Relaxed surfaces of Pb3Pd3Bi4 (I4/m)

Miller indices refer to the conventional cell with roughly a = 6.8 Å, c = 45.0 Å. A slab's termination, or an adsorbate's site, needn't be the most stable one. Unless it was free, the lattice is the bulk crystal's, which may come from another functional.

A (001) slab (16 Bi, 12 Pb and 12 Pd atoms), relaxed in r2SCAN with the first 18 atoms held:
40
Lattice="6.7936 0 0 0 6.7936 0 0 0 35.7164" pbc="T T F"
Pd 0 0 6.369
Pb 4.587 1.218 7.496
Pb 1.218 2.206 7.496
Pb 5.576 4.587 7.496
Pb 2.206 5.576 7.496
Pd 0 0 9.154
Pb 2.255 1.165 10.471
Pb 5.628 2.255 10.471
Pb 1.165 4.538 10.471
Pb 4.538 5.628 10.471
Pd 0 0 11.984
Pd 3.397 3.397 12.065
Bi 1.688 1.692 13.72
Bi 5.101 1.688 13.72
Bi 1.692 5.105 13.72
Bi 5.105 5.101 13.72
Pd 3.397 0 15.415
Pd 0 3.397 15.415
Bi 1.7 1.7 17.154
Bi 5.094 1.7 17.154
Bi 1.7 5.093 17.154
Bi 5.093 5.094 17.154
Pd 0 0 18.827
Pd 3.397 3.397 18.846
Bi 1.695 1.697 20.548
Bi 5.096 1.695 20.548
Bi 1.697 5.099 20.548
Bi 5.099 5.096 20.548
Pd 3.397 0 22.294
Pd 0 3.397 22.294
Bi 1.688 1.712 23.989
Bi 5.081 1.688 23.989
Bi 1.712 5.105 23.989
Bi 5.105 5.081 23.989
Pd 0 0 25.595
Pd 3.397 3.397 25.614
Pb 4.714 1.311 27.224
Pb 1.311 2.08 27.224
Pb 5.483 4.714 27.224
Pb 2.08 5.483 27.224

A (001) slab (16 Bi, 12 Pb and 12 Pd atoms), relaxed in r2SCAN with the first 22 atoms held:
40
Lattice="6.7936 0 0 0 6.7936 0 0 0 35.7164" pbc="T T F"
Pb 4.707 1.305 5.992
Pb 1.305 2.087 5.992
Pb 5.488 4.707 5.992
Pb 2.087 5.488 5.992
Pd 0 0 7.617
Pd 3.397 3.397 7.604
Bi 1.688 1.712 9.226
Bi 5.081 1.688 9.226
Bi 1.712 5.106 9.226
Bi 5.106 5.081 9.226
Pd 3.397 0 10.924
Pd 0 3.397 10.924
Bi 1.695 1.698 12.665
Bi 5.096 1.695 12.665
Bi 1.698 5.099 12.665
Bi 5.099 5.096 12.665
Pd 3.397 3.397 14.348
Pd 0 0 14.378
Bi 1.702 1.699 16.06
Bi 5.094 1.702 16.06
Bi 1.699 5.092 16.06
Bi 5.092 5.094 16.06
Pd 3.397 0 17.806
Pd 0 3.397 17.806
Bi 1.689 1.696 19.488
Bi 5.098 1.689 19.488
Bi 1.696 5.105 19.488
Bi 5.105 5.098 19.488
Pd 0 0 21.154
Pd 3.397 3.397 21.196
Pb 2.276 1.175 22.769
Pb 5.619 2.276 22.769
Pb 1.175 4.517 22.769
Pb 4.517 5.619 22.769
Pd 0 0 24.013
Pb 4.585 1.217 25.719
Pb 1.217 2.209 25.719
Pb 5.577 4.585 25.719
Pb 2.209 5.577 25.719
Pd 0 0 26.821

A (001) slab with H added as an adsorbate (16 Bi, 1 H, 12 Pb and 12 Pd atoms), relaxed in r2SCAN with the first 22 atoms held:
41
Lattice="6.7936 0 0 0 6.7936 0 0 0 35.7164" pbc="T T F"
Pb 4.707 1.305 5.992
Pb 1.305 2.087 5.992
Pb 5.488 4.707 5.992
Pb 2.087 5.488 5.992
Pd 0 0 7.617
Pd 3.397 3.397 7.604
Bi 1.688 1.712 9.226
Bi 5.081 1.688 9.226
Bi 1.712 5.106 9.226
Bi 5.106 5.081 9.226
Pd 3.397 0 10.924
Pd 0 3.397 10.924
Bi 1.695 1.698 12.665
Bi 5.096 1.695 12.665
Bi 1.698 5.099 12.665
Bi 5.099 5.096 12.665
Pd 3.397 3.397 14.348
Pd 0 0 14.378
Bi 1.702 1.699 16.06
Bi 5.094 1.702 16.06
Bi 1.699 5.092 16.06
Bi 5.092 5.094 16.06
Pd 3.398 0.001 17.819
Pd 0 3.397 17.819
Bi 1.686 1.697 19.503
Bi 5.099 1.685 19.504
Bi 1.698 5.11 19.502
Bi 5.11 5.099 19.503
Pd 0.001 0.001 21.24
Pd 3.399 3.398 21.182
Pb 2.256 1.189 22.765
Pb 5.602 2.259 22.769
Pb 1.188 4.536 22.765
Pb 4.535 5.603 22.769
Pd 0 0.002 24.089
Pb 4.599 1.217 25.766
Pb 1.221 2.194 25.766
Pb 5.576 4.606 25.764
Pb 2.189 5.573 25.763
Pd 0 0.007 26.853
H 6.789 0.026 28.434

A (001) slab with CO added as an adsorbate (16 Bi, 1 C, 1 O, 12 Pb and 12 Pd atoms), relaxed in r2SCAN with the first 22 atoms held:
42
Lattice="6.7936 0 0 0 6.7936 0 0 0 35.7164" pbc="T T F"
Pb 4.707 1.305 5.992
Pb 1.305 2.087 5.992
Pb 5.488 4.707 5.992
Pb 2.087 5.488 5.992
Pd 0 0 7.617
Pd 3.397 3.397 7.604
Bi 1.688 1.712 9.226
Bi 5.081 1.688 9.226
Bi 1.712 5.106 9.226
Bi 5.106 5.081 9.226
Pd 3.397 0 10.924
Pd 0 3.397 10.924
Bi 1.695 1.698 12.665
Bi 5.096 1.695 12.665
Bi 1.698 5.099 12.665
Bi 5.099 5.096 12.665
Pd 3.397 3.397 14.348
Pd 0 0 14.378
Bi 1.702 1.699 16.06
Bi 5.094 1.702 16.06
Bi 1.699 5.092 16.06
Bi 5.092 5.094 16.06
Pd 3.397 0 17.817
Pd 0 3.397 17.817
Bi 1.687 1.694 19.498
Bi 5.1 1.687 19.498
Bi 1.694 5.107 19.498
Bi 5.107 5.1 19.498
Pd 3.397 3.397 21.17
Pd 0 0 21.261
Pb 2.272 1.177 22.753
Pb 5.616 2.272 22.753
Pb 1.177 4.522 22.753
Pb 4.522 5.616 22.753
Pd 0 0 24.156
Pb 4.579 1.263 25.681
Pb 1.263 2.215 25.681
Pb 5.53 4.579 25.681
Pb 2.215 5.53 25.681
Pd 0 0 26.876
C 0 0 28.777
O 0 0 29.919

A (114) slab (32 Bi, 24 Pb and 24 Pd atoms), relaxed in r2SCAN with the first 38 atoms held:
80
Lattice="9.6076 0 0 4.8038 24.7067 0 0 0 25.6745" pbc="T T F"
Bi 9.611 23.929 10.83
Bi 4.801 23.92 10.852
Pb 11.993 20.297 11.08
Pd 4.804 18.61 11.205
Bi 2.405 6.445 11.286
Bi 7.203 6.446 11.283
Pb 11.971 16.96 11.275
Pd 2.402 0.779 11.5
Pd 7.206 0.779 11.5
Pb 4.033 13.532 11.687
Pb 10.379 13.545 11.656
Bi 4.802 2.382 12.18
Bi 9.61 2.384 12.174
Pd 4.804 21.391 12.379
Pd 9.608 21.466 12.41
Pb 7.223 19.697 12.501
Bi 2.39 9.612 12.618
Bi 7.217 9.61 12.623
Pb 8.902 16.315 12.802
Pb 5.51 16.286 12.872
Bi 7.194 22.991 13.051
Bi 12.021 22.989 13.056
Pb 7.189 12.904 13.174
Pd 4.804 11.135 13.264
Pd 9.608 11.21 13.296
Bi 4.806 5.512 13.495
Bi 9.606 5.51 13.5
Pb 4.033 19.056 14.019
Pb 10.379 19.07 13.988
Pd 2.402 7.116 14.175
Pd 7.206 7.116 14.175
Bi 2.405 1.448 14.392
Bi 7.203 1.45 14.388
Pb 12.048 15.641 14.4
Pd 9.608 13.991 14.47
Pb 2.419 12.304 14.594
Bi 4.801 8.672 14.844
Bi 9.611 8.681 14.823
Pb 5.395 15.226 7.483
Bi 2.501 11.285 8.197
Bi 7.235 11.377 8.264
Pb 3.856 17.964 8.516
Pb 12.019 14.596 8.567
Pd 9.765 12.766 9.005
Pd 4.758 12.884 8.997
Bi 9.599 7.233 9.113
Bi 4.803 7.267 9.112
Pb 6.923 17.471 9.59
Pd 2.419 8.865 9.758
Pd 7.2 8.896 9.76
Pb 5.813 20.834 9.771
Pb 7.31 14.079 10.036
Bi 2.395 3.307 10.074
Bi 7.208 3.297 10.074
Bi 9.615 10.346 10.319
Bi 4.826 10.384 10.303
Pd 4.698 15.719 10.264
Pd 4.803 4.854 10.682
Pd 9.603 4.852 10.695
Pd 4.805 3.04 14.993
Pd 9.612 3.043 14.979
Pd 9.713 16.882 15.411
Bi 9.586 22.217 15.371
Bi 4.796 22.255 15.355
Bi 2.399 4.598 15.6
Bi 7.213 4.587 15.601
Pb 7.101 18.522 15.638
Pb 8.599 11.767 15.904
Pd 7.212 23.706 15.914
Pd 11.992 23.736 15.916
Pb 7.489 15.13 16.085
Bi 4.804 0.628 16.563
Bi 9.617 0.661 16.562
Pd 9.653 19.717 16.677
Pd 4.647 19.835 16.669
Pb 12 18.005 17.108
Pb 10.556 14.637 17.159
Bi 7.176 21.224 17.411
Bi 11.91 21.316 17.477
Pb 9.016 17.375 18.191

A (114) slab (32 Bi, 24 Pb and 24 Pd atoms), relaxed in r2SCAN with the first 41 atoms held:
80
Lattice="9.6076 0 0 4.8038 24.7067 0 0 0 25.6745" pbc="T T F"
Pb 5.395 15.226 6.233
Bi 2.501 11.285 6.947
Bi 7.235 11.377 7.014
Pb 12.019 14.596 7.317
Pb 3.856 17.964 7.266
Pd 4.758 12.884 7.747
Pd 9.765 12.766 7.755
Bi 9.599 7.233 7.863
Bi 4.803 7.267 7.862
Pb 6.923 17.471 8.34
Pd 2.419 8.865 8.508
Pd 7.2 8.896 8.51
Pb 5.813 20.834 8.521
Bi 2.395 3.307 8.824
Bi 7.208 3.297 8.824
Pb 7.31 14.079 8.786
Pd 4.698 15.719 9.014
Bi 9.615 10.346 9.069
Bi 4.826 10.384 9.053
Pd 4.803 4.854 9.432
Pd 9.603 4.852 9.445
Bi 4.801 23.92 9.602
Bi 9.611 23.929 9.58
Pb 11.993 20.297 9.83
Bi 2.405 6.445 10.036
Bi 7.203 6.446 10.033
Pb 11.971 16.96 10.025
Pd 4.804 18.61 9.955
Pd 2.402 0.779 10.25
Pd 7.206 0.779 10.25
Pb 4.033 13.532 10.437
Pb 10.379 13.545 10.406
Bi 4.802 2.382 10.93
Bi 9.61 2.384 10.924
Pd 4.804 21.391 11.129
Pd 9.608 21.466 11.16
Pb 7.223 19.697 11.251
Bi 2.39 9.612 11.368
Bi 7.217 9.61 11.373
Pb 5.51 16.286 11.622
Pb 8.902 16.315 11.552
Bi 7.191 23.035 11.631
Bi 11.995 23.069 11.665
Pd 4.793 11.105 11.887
Pb 7.123 12.951 11.883
Pd 9.631 11.202 11.953
Bi 4.808 5.591 12.464
Bi 9.601 5.563 12.451
Pb 10.441 19.229 12.605
Pb 4.038 19.095 12.671
Pd 2.413 7.165 12.907
Pd 7.198 7.162 12.928
Pb 12.191 15.758 13.118
Pb 2.446 12.342 13.242
Pd 9.657 14.048 13.155
Bi 2.399 1.587 13.334
Bi 7.203 1.627 13.336
Bi 4.801 8.713 13.519
Bi 9.618 8.72 13.571
Pd 4.793 3.117 13.881
Pd 9.617 3.111 13.857
Bi 4.797 22.345 14.011
Bi 9.582 22.333 14.048
Pd 9.829 17.034 14.057
Pb 7.126 18.564 14.357
Bi 2.395 4.706 14.532
Bi 7.214 4.697 14.546
Pb 8.617 11.824 14.538
Pd 7.199 23.759 14.622
Pd 11.998 23.807 14.611
Pb 7.591 15.244 14.787
Pd 9.681 19.812 15.31
Pd 4.675 19.919 15.319
Bi 4.798 0.656 15.406
Bi 9.615 0.672 15.398
Pb 10.655 14.77 15.803
Pb 12.057 18.113 15.797
Bi 7.18 21.277 16.078
Bi 11.936 21.39 16.135
Pb 9.093 17.467 16.864

A (114) slab with H added as an adsorbate (32 Bi, 1 H, 24 Pb and 24 Pd atoms), relaxed in r2SCAN with the first 41 atoms held:
81
Lattice="9.6076 0 0 4.8038 24.7067 0 0 0 25.6745" pbc="T T F"
Pb 5.395 15.226 6.233
Bi 2.501 11.285 6.947
Bi 7.235 11.377 7.014
Pb 12.019 14.596 7.317
Pb 3.856 17.964 7.266
Pd 4.758 12.884 7.747
Pd 9.765 12.766 7.755
Bi 9.599 7.233 7.863
Bi 4.803 7.267 7.862
Pb 6.923 17.471 8.34
Pd 2.419 8.865 8.508
Pd 7.2 8.896 8.51
Pb 5.813 20.834 8.521
Bi 2.395 3.307 8.824
Bi 7.208 3.297 8.824
Pb 7.31 14.079 8.786
Pd 4.698 15.719 9.014
Bi 9.615 10.346 9.069
Bi 4.826 10.384 9.053
Pd 4.803 4.854 9.432
Pd 9.603 4.852 9.445
Bi 4.801 23.92 9.602
Bi 9.611 23.929 9.58
Pb 11.993 20.297 9.83
Bi 2.405 6.445 10.036
Bi 7.203 6.446 10.033
Pb 11.971 16.96 10.025
Pd 4.804 18.61 9.955
Pd 2.402 0.779 10.25
Pd 7.206 0.779 10.25
Pb 4.033 13.532 10.437
Pb 10.379 13.545 10.406
Bi 4.802 2.382 10.93
Bi 9.61 2.384 10.924
Pd 4.804 21.391 11.129
Pd 9.608 21.466 11.16
Pb 7.223 19.697 11.251
Bi 2.39 9.612 11.368
Bi 7.217 9.61 11.373
Pb 5.51 16.286 11.622
Pb 8.902 16.315 11.552
Bi 7.185 23.025 11.627
Bi 11.996 23.058 11.658
Pd 4.792 11.1 11.9
Pb 7.118 12.95 11.875
Pd 9.628 11.216 11.979
Bi 9.611 5.559 12.444
Bi 4.814 5.586 12.469
Pb 10.45 19.201 12.632
Pb 3.992 19.092 12.675
Pd 7.209 7.148 12.935
Pd 2.415 7.156 12.905
Pd 9.692 14.032 13.146
Pb 2.456 12.338 13.221
Pb 12.237 15.8 13.176
Bi 2.4 1.566 13.311
Bi 7.202 1.605 13.319
Bi 4.805 8.7 13.512
Bi 9.6 8.733 13.57
Pd 9.614 3.086 13.832
Pd 4.79 3.092 13.868
Bi 4.768 22.244 14.028
Bi 9.561 22.303 14.029
Pd 9.835 16.977 14.084
Pb 7.145 18.542 14.293
Bi 2.386 4.678 14.517
Bi 7.214 4.67 14.532
Pb 8.545 11.831 14.547
Pd 7.168 23.73 14.589
Pd 11.986 23.767 14.572
Pb 7.6 15.177 14.783
Pd 9.558 19.779 15.348
Bi 4.793 0.605 15.377
Bi 9.6 0.62 15.36
Pd 4.641 19.764 15.455
Pb 10.663 14.721 15.808
H 5.476 18.381 15.784
Pb 11.966 18.082 15.956
Bi 7.15 21.283 16.089
Bi 11.889 21.335 16.107
Pb 9.05 17.408 16.907

A (114) slab with H added as an adsorbate (32 Bi, 1 H, 24 Pb and 24 Pd atoms), relaxed in r2SCAN with the first 41 atoms held:
81
Lattice="9.6076 0 0 4.8038 24.7067 0 0 0 25.6745" pbc="T T F"
Pb 5.395 15.226 6.233
Bi 2.501 11.285 6.947
Bi 7.235 11.377 7.014
Pb 12.019 14.596 7.317
Pb 3.856 17.964 7.266
Pd 4.758 12.884 7.747
Pd 9.765 12.766 7.755
Bi 9.599 7.233 7.863
Bi 4.803 7.267 7.862
Pb 6.923 17.471 8.34
Pd 2.419 8.865 8.508
Pd 7.2 8.896 8.51
Pb 5.813 20.834 8.521
Bi 2.395 3.307 8.824
Bi 7.208 3.297 8.824
Pb 7.31 14.079 8.786
Pd 4.698 15.719 9.014
Bi 9.615 10.346 9.069
Bi 4.826 10.384 9.053
Pd 4.803 4.854 9.432
Pd 9.603 4.852 9.445
Bi 4.801 23.92 9.602
Bi 9.611 23.929 9.58
Pb 11.993 20.297 9.83
Bi 2.405 6.445 10.036
Bi 7.203 6.446 10.033
Pb 11.971 16.96 10.025
Pd 4.804 18.61 9.955
Pd 2.402 0.779 10.25
Pd 7.206 0.779 10.25
Pb 4.033 13.532 10.437
Pb 10.379 13.545 10.406
Bi 4.802 2.382 10.93
Bi 9.61 2.384 10.924
Pd 4.804 21.391 11.129
Pd 9.608 21.466 11.16
Pb 7.223 19.697 11.251
Bi 2.39 9.612 11.368
Bi 7.217 9.61 11.373
Pb 5.51 16.286 11.622
Pb 8.902 16.315 11.552
Bi 7.183 23.03 11.628
Bi 11.986 23.068 11.667
Pd 4.795 11.09 11.917
Pb 7.169 12.903 11.92
Pd 9.612 11.221 12.019
Bi 9.608 5.531 12.423
Bi 4.795 5.566 12.467
Pb 10.454 19.225 12.622
Pb 4.02 19.094 12.663
Pd 7.186 7.125 12.917
Pd 2.397 7.163 12.895
Pb 12.15 15.788 13.132
Pd 9.621 13.984 13.168
Bi 2.397 1.548 13.331
Bi 7.199 1.599 13.341
Pb 2.449 12.309 13.358
Bi 4.794 8.693 13.503
Bi 9.565 8.671 13.535
Pd 9.612 3.084 13.842
Pd 4.788 3.078 13.88
Bi 4.776 22.296 14.013
Bi 9.557 22.309 14.041
Pd 9.783 17.043 14.071
Pb 7.09 18.535 14.336
Bi 2.383 4.679 14.51
Bi 7.209 4.672 14.529
Pd 7.172 23.72 14.617
Pd 11.986 23.776 14.606
Pb 7.623 15.221 14.784
Pb 9.092 11.711 14.854
H 11.084 11.521 15.1
Pd 9.633 19.799 15.32
Pd 4.612 19.854 15.318
Bi 4.786 0.613 15.413
Bi 9.601 0.651 15.395
Pb 10.712 14.815 15.807
Pb 11.991 18.081 15.907
Bi 7.134 21.23 16.074
Bi 11.898 21.357 16.127
Pb 9.041 17.452 16.895

A (114) slab with H added as an adsorbate (32 Bi, 1 H, 24 Pb and 24 Pd atoms), relaxed in r2SCAN with the first 41 atoms held:
81
Lattice="9.6076 0 0 4.8038 24.7067 0 0 0 25.6745" pbc="T T F"
Pb 5.395 15.226 6.233
Bi 2.501 11.285 6.947
Bi 7.235 11.377 7.014
Pb 12.019 14.596 7.317
Pb 3.856 17.964 7.266
Pd 4.758 12.884 7.747
Pd 9.765 12.766 7.755
Bi 9.599 7.233 7.863
Bi 4.803 7.267 7.862
Pb 6.923 17.471 8.34
Pd 2.419 8.865 8.508
Pd 7.2 8.896 8.51
Pb 5.813 20.834 8.521
Bi 2.395 3.307 8.824
Bi 7.208 3.297 8.824
Pb 7.31 14.079 8.786
Pd 4.698 15.719 9.014
Bi 9.615 10.346 9.069
Bi 4.826 10.384 9.053
Pd 4.803 4.854 9.432
Pd 9.603 4.852 9.445
Bi 4.801 23.92 9.602
Bi 9.611 23.929 9.58
Pb 11.993 20.297 9.83
Bi 2.405 6.445 10.036
Bi 7.203 6.446 10.033
Pb 11.971 16.96 10.025
Pd 4.804 18.61 9.955
Pd 2.402 0.779 10.25
Pd 7.206 0.779 10.25
Pb 4.033 13.532 10.437
Pb 10.379 13.545 10.406
Bi 4.802 2.382 10.93
Bi 9.61 2.384 10.924
Pd 4.804 21.391 11.129
Pd 9.608 21.466 11.16
Pb 7.223 19.697 11.251
Bi 2.39 9.612 11.368
Bi 7.217 9.61 11.373
Pb 5.51 16.286 11.622
Pb 8.902 16.315 11.552
Bi 7.173 23.018 11.626
Bi 11.995 23.056 11.659
Pd 4.793 11.106 11.901
Pb 7.119 12.959 11.863
Pd 9.62 11.206 11.964
Bi 9.616 5.549 12.446
Bi 4.824 5.579 12.477
Pb 10.42 19.201 12.644
Pb 3.982 19.111 12.659
Pd 7.216 7.142 12.933
Pd 2.424 7.15 12.9
Pb 2.426 12.355 13.194
Pd 9.651 14.028 13.158
Pb 12.209 15.813 13.17
Bi 2.412 1.543 13.337
Bi 7.208 1.603 13.33
Bi 4.811 8.698 13.509
Bi 9.604 8.727 13.569
Pd 9.623 3.068 13.837
Pd 4.795 3.075 13.876
Bi 4.786 22.285 13.994
Bi 9.597 22.325 14.01
Pd 9.783 16.981 14.083
Pb 7.104 18.48 14.287
Bi 2.392 4.662 14.51
Bi 7.227 4.659 14.534
Pb 8.506 11.796 14.527
Pd 7.172 23.691 14.62
Pd 12.013 23.755 14.566
Pb 7.576 15.17 14.802
Pd 9.597 19.755 15.325
Bi 4.805 0.592 15.407
Bi 9.602 0.615 15.386
Pd 4.634 19.792 15.352
Pb 10.645 14.729 15.809
Pb 11.981 18.028 15.905
Bi 7.18 21.187 16.111
Bi 11.842 21.322 16.104
H 5.252 20.145 16.813
Pb 9.044 17.415 16.911

A (114) slab with CO added as an adsorbate (32 Bi, 1 C, 1 O, 24 Pb and 24 Pd atoms), relaxed in r2SCAN with the first 41 atoms held:
82
Lattice="9.6076 0 0 4.8038 24.7067 0 0 0 25.6745" pbc="T T F"
Pb 5.395 15.226 6.233
Bi 2.501 11.285 6.947
Bi 7.235 11.377 7.014
Pb 12.019 14.596 7.317
Pb 3.856 17.964 7.266
Pd 4.758 12.884 7.747
Pd 9.765 12.766 7.755
Bi 9.599 7.233 7.863
Bi 4.803 7.267 7.862
Pb 6.923 17.471 8.34
Pd 2.419 8.865 8.508
Pd 7.2 8.896 8.51
Pb 5.813 20.834 8.521
Bi 2.395 3.307 8.824
Bi 7.208 3.297 8.824
Pb 7.31 14.079 8.786
Pd 4.698 15.719 9.014
Bi 9.615 10.346 9.069
Bi 4.826 10.384 9.053
Pd 4.803 4.854 9.432
Pd 9.603 4.852 9.445
Bi 4.801 23.92 9.602
Bi 9.611 23.929 9.58
Pb 11.993 20.297 9.83
Bi 2.405 6.445 10.036
Bi 7.203 6.446 10.033
Pb 11.971 16.96 10.025
Pd 4.804 18.61 9.955
Pd 2.402 0.779 10.25
Pd 7.206 0.779 10.25
Pb 4.033 13.532 10.437
Pb 10.379 13.545 10.406
Bi 4.802 2.382 10.93
Bi 9.61 2.384 10.924
Pd 4.804 21.391 11.129
Pd 9.608 21.466 11.16
Pb 7.223 19.697 11.251
Bi 2.39 9.612 11.368
Bi 7.217 9.61 11.373
Pb 5.51 16.286 11.622
Pb 8.902 16.315 11.552
Bi 7.188 23.034 11.637
Bi 12.028 23.065 11.666
Pb 7.109 12.954 11.849
Pd 4.794 11.105 11.897
Pd 9.62 11.2 11.969
Bi 9.618 5.569 12.441
Bi 4.818 5.586 12.468
Pb 10.464 19.206 12.632
Pb 4.055 19.085 12.731
Pd 7.21 7.149 12.934
Pd 2.419 7.169 12.911
Pd 9.606 14.004 13.148
Pb 2.424 12.346 13.203
Pb 12.174 15.77 13.153
Bi 2.409 1.562 13.304
Bi 7.222 1.598 13.322
Bi 4.809 8.706 13.513
Bi 9.593 8.727 13.58
Pd 9.624 3.095 13.834
Pd 4.805 3.09 13.862
Bi 9.614 22.327 13.995
Pd 9.729 17.003 14.052
Bi 4.798 22.147 14.091
Pb 7.165 18.591 14.344
Bi 2.389 4.683 14.506
Bi 7.223 4.668 14.525
Pb 8.484 11.798 14.526
Pd 7.199 23.739 14.576
Pd 12.047 23.759 14.59
Pb 7.508 15.214 14.759
Bi 9.633 0.604 15.347
Pd 9.66 19.793 15.325
Bi 4.823 0.614 15.373
Pb 11.975 18.042 15.747
Pb 10.56 14.723 15.789
Pd 4.851 19.94 15.839
Bi 7.379 21.392 16.156
Bi 11.874 21.392 16.179
Pb 9.044 17.416 16.878
C 5.14 18.963 17.47
O 5.346 18.485 18.487

A (114) slab (32 Bi, 24 Pb and 24 Pd atoms), relaxed in r2SCAN with the first 41 atoms held:
80
Lattice="9.6076 0 0 4.8038 24.7067 0 0 0 25.6745" pbc="T T F"
Pb 5.395 15.226 6.233
Bi 2.501 11.285 6.947
Bi 7.235 11.377 7.014
Pb 12.019 14.596 7.317
Pb 3.856 17.964 7.266
Pd 4.758 12.884 7.747
Pd 9.765 12.766 7.755
Bi 9.599 7.233 7.863
Bi 4.803 7.267 7.862
Pb 6.923 17.471 8.34
Pd 2.419 8.865 8.508
Pd 7.2 8.896 8.51
Pb 5.813 20.834 8.521
Bi 2.395 3.307 8.824
Bi 7.208 3.297 8.824
Pb 7.31 14.079 8.786
Pd 4.698 15.719 9.014
Bi 9.615 10.346 9.069
Bi 4.826 10.384 9.053
Pd 4.803 4.854 9.432
Pd 9.603 4.852 9.445
Bi 4.801 23.92 9.602
Bi 9.611 23.929 9.58
Pb 11.993 20.297 9.83
Bi 2.405 6.445 10.036
Bi 7.203 6.446 10.033
Pb 11.971 16.96 10.025
Pd 4.804 18.61 9.955
Pd 2.402 0.779 10.25
Pd 7.206 0.779 10.25
Pb 4.033 13.532 10.437
Pb 10.379 13.545 10.406
Bi 4.802 2.382 10.93
Bi 9.61 2.384 10.924
Pd 4.804 21.391 11.129
Pd 9.608 21.466 11.16
Pb 7.223 19.697 11.251
Bi 2.39 9.612 11.368
Bi 7.217 9.61 11.373
Pb 5.51 16.286 11.622
Pb 8.902 16.315 11.552
Bi 7.186 23.029 11.63
Bi 11.983 23.065 11.662
Pd 4.794 11.105 11.905
Pb 7.11 12.955 11.853
Pd 9.62 11.21 11.971
Bi 9.615 5.551 12.443
Bi 4.818 5.58 12.47
Pb 10.44 19.194 12.615
Pb 4.011 19.082 12.665
Pd 7.213 7.144 12.932
Pd 2.42 7.158 12.901
Pb 2.419 12.354 13.198
Pd 9.623 14.024 13.168
Pb 12.198 15.802 13.164
Bi 2.404 1.548 13.325
Bi 7.205 1.595 13.334
Bi 4.808 8.699 13.509
Bi 9.601 8.729 13.572
Pd 9.618 3.078 13.834
Pd 4.791 3.083 13.87
Bi 4.777 22.293 14.006
Bi 9.565 22.284 14.041
Pd 9.793 16.997 14.076
Pb 7.109 18.523 14.325
Bi 2.391 4.678 14.509
Bi 7.218 4.662 14.529
Pb 8.469 11.792 14.518
Pd 7.183 23.708 14.604
Pd 11.986 23.759 14.597
Pb 7.565 15.203 14.806
Pd 9.642 19.761 15.315
Pd 4.627 19.853 15.306
Bi 4.795 0.604 15.393
Bi 9.612 0.625 15.381
Pb 10.624 14.729 15.81
Pb 12.016 18.051 15.872
Bi 7.14 21.224 16.071
Bi 11.9 21.33 16.124
Pb 9.064 17.42 16.893
